Relaxed structures: RuAl(110) on AlF3(10−10) (rhombohedral trifluoride structure)

The metal film is strained to fit the substrate, and the learned potential PET-MAD placed it. DFT then relaxed the substrate's upper half and the film's two nearest planes, with the rest of the film rigid.

The substrate's slab alone (12 Al and 36 F atoms), relaxed in r2SCAN+rVV10:
48
Lattice="-1.7228 4.4818 0 -11.6597 -4.4818 0 0 0 27.8599" pbc="T T F"
F -9.545 -3.097 5.5
F -5.054 2.615 5.503
F -7.877 0.176 6.797
F -1.625 1.316 6.797
Al -4.026 -1.445 6.904
F -11.884 -1.04 6.922
F -5.413 -0.468 6.921
Al -11.508 0.614 6.903
F -10.993 -3.19 7.902
F -6.192 1.727 7.905
F -3.051 -0.632 8.058
Al -6.809 -0.006 8.078
F -10.241 0.665 8.059
Al -0.953 2.166 8.077
F -7.124 -1.751 8.369
F -2.355 3.251 8.37
F -8.015 0.495 9.309
F -1.512 0.986 9.309
Al -7.773 -2.988 9.477
F -11.724 -1.414 9.477
Al -1.943 -0.747 9.477
F -5.545 -0.08 9.477
F -9.263 -2.014 9.749
F -4.12 2.014 9.749
F -3.296 -0.234 10.576
F -10.156 0.207 10.578
Al -10.622 -1.526 10.844
Al -4.802 0.742 10.842
F -7.008 -2.166 10.921
F -2.546 3.635 10.921
F -11.037 -3.254 11.03
F -6.271 1.744 11.025
F -11.915 -1.034 11.971
F -5.429 -0.488 11.971
Al -11.588 -4.426 12.291
F -9.496 -1.623 12.263
F -4.033 1.577 12.254
Al -7.457 2.249 12.29
F -8.066 0.507 12.474
F -1.543 0.944 12.463
F -7.13 -1.78 13.447
Al -8.537 -0.822 13.435
Al -2.785 1.611 13.43
F -6.364 2.083 13.549
F -2.381 3.259 13.453
F -10.894 -3.576 13.555
F -9.234 -0.438 14.841
F -3.053 0.795 14.801

The strained film alone (20 Al and 20 Ru atoms), relaxed in r2SCAN+rVV10:
40
Lattice="-1.7228 4.4818 0 -11.6597 -4.4818 0 0 0 27.8599" pbc="T T F"
Ru -10.593 -3.495 15.937
Ru -7.312 1.877 15.931
Al -8.089 -3.08 15.995
Al -11.436 -1.244 15.991
Ru -8.924 -0.827 15.986
Al -6.423 -0.353 15.988
Ru -3.927 0.077 15.973
Al -1.429 0.521 15.982
Al -4.8 2.314 15.987
Ru -2.284 2.766 15.963
Ru -12.28 -2.602 18.109
Al -9.788 -2.208 18.076
Ru -7.291 -1.697 18.109
Al -4.779 -1.299 18.071
Ru -2.258 -0.815 18.111
Al -13.118 -0.349 18.069
Ru -10.599 0.057 18.115
Al -8.091 0.573 18.078
Ru -5.594 0.965 18.109
Al -3.106 1.433 18.083
Ru -10.585 -3.508 20.204
Al -8.081 -3.06 20.204
Al -11.446 -1.267 20.204
Ru -8.942 -0.819 20.204
Al -6.438 -0.371 20.204
Ru -3.934 0.077 20.204
Al -1.43 0.525 20.204
Ru -7.299 1.87 20.204
Al -4.795 2.318 20.204
Ru -2.291 2.766 20.204
Ru -12.268 -2.612 22.309
Al -9.764 -2.164 22.309
Ru -7.259 -1.716 22.309
Al -4.755 -1.267 22.309
Ru -2.251 -0.819 22.309
Al -13.129 -0.371 22.309
Ru -10.625 0.077 22.309
Al -8.121 0.525 22.309
Ru -5.616 0.974 22.309
Al -3.112 1.422 22.309

The substrate's slab alone (12 Al and 36 F atoms), relaxed in r2SCAN+rVV10:
48
Lattice="-1.7228 4.4818 0 -11.6597 -4.4818 0 0 0 27.8599" pbc="T T F"
F -9.545 -3.097 5.5
F -5.054 2.615 5.503
F -7.877 0.176 6.797
F -1.625 1.316 6.797
Al -4.026 -1.445 6.904
F -11.884 -1.04 6.922
F -5.413 -0.468 6.921
Al -11.508 0.614 6.903
F -10.993 -3.19 7.902
F -6.192 1.727 7.905
F -3.051 -0.632 8.058
Al -6.809 -0.006 8.078
F -10.241 0.665 8.059
Al -0.953 2.166 8.077
F -7.124 -1.751 8.369
F -2.355 3.251 8.37
F -8.015 0.495 9.309
F -1.512 0.986 9.309
Al -7.773 -2.988 9.477
F -11.724 -1.414 9.477
Al -1.943 -0.747 9.477
F -5.545 -0.08 9.477
F -9.263 -2.014 9.749
F -4.12 2.014 9.749
F -3.298 -0.234 10.573
F -10.159 0.207 10.574
Al -10.625 -1.525 10.839
Al -4.804 0.74 10.839
F -7.009 -2.167 10.92
F -2.55 3.638 10.921
F -11.042 -3.253 11.028
F -6.271 1.743 11.029
F -11.916 -1.035 11.966
F -5.435 -0.489 11.967
Al -11.584 -4.424 12.291
F -9.495 -1.622 12.252
F -4.03 1.568 12.253
Al -7.459 2.249 12.292
F -8.069 0.512 12.481
F -1.541 0.941 12.481
F -7.135 -1.77 13.45
Al -8.546 -0.825 13.435
Al -2.79 1.614 13.435
F -2.378 3.263 13.448
F -10.879 -3.575 13.551
F -6.369 2.093 13.553
F -9.278 -0.429 14.822
F -3.068 0.842 14.829

The strained film alone (20 Al and 20 Ru atoms), relaxed in r2SCAN+rVV10:
40
Lattice="-1.7228 4.4818 0 -11.6597 -4.4818 0 0 0 27.8599" pbc="T T F"
Ru -11.6 -3.793 16.946
Ru -9.957 -1.104 16.946
Ru -4.948 -0.208 16.946
Ru -8.314 1.585 16.946
Ru -3.306 2.482 16.946
Al -9.095 -3.345 16.996
Al -12.461 -1.552 16.996
Al -7.453 -0.656 16.996
Al -2.444 0.241 16.996
Al -5.81 2.033 16.996
Al -10.779 -2.448 19.069
Ru -8.275 -2 19.109
Al -5.77 -1.552 19.069
Ru -3.266 -1.104 19.109
Ru -11.64 -0.207 19.109
Al -9.136 0.241 19.069
Ru -6.632 0.689 19.109
Al -4.127 1.137 19.069
Ru -1.623 1.585 19.109
Al -2.485 3.826 19.069
Ru -11.599 -3.792 21.201
Al -9.095 -3.344 21.201
Al -12.461 -1.551 21.201
Ru -9.956 -1.103 21.201
Al -7.452 -0.654 21.201
Ru -4.948 -0.206 21.201
Al -2.444 0.242 21.201
Ru -8.314 1.587 21.201
Al -5.809 2.035 21.201
Ru -3.305 2.483 21.201
Al -10.778 -2.447 23.306
Ru -8.274 -1.999 23.306
Al -5.769 -1.551 23.306
Ru -3.265 -1.103 23.306
Ru -11.639 -0.206 23.306
Al -9.135 0.242 23.306
Ru -6.631 0.69 23.306
Al -4.127 1.138 23.306
Ru -1.622 1.587 23.306
Al -2.484 3.827 23.306
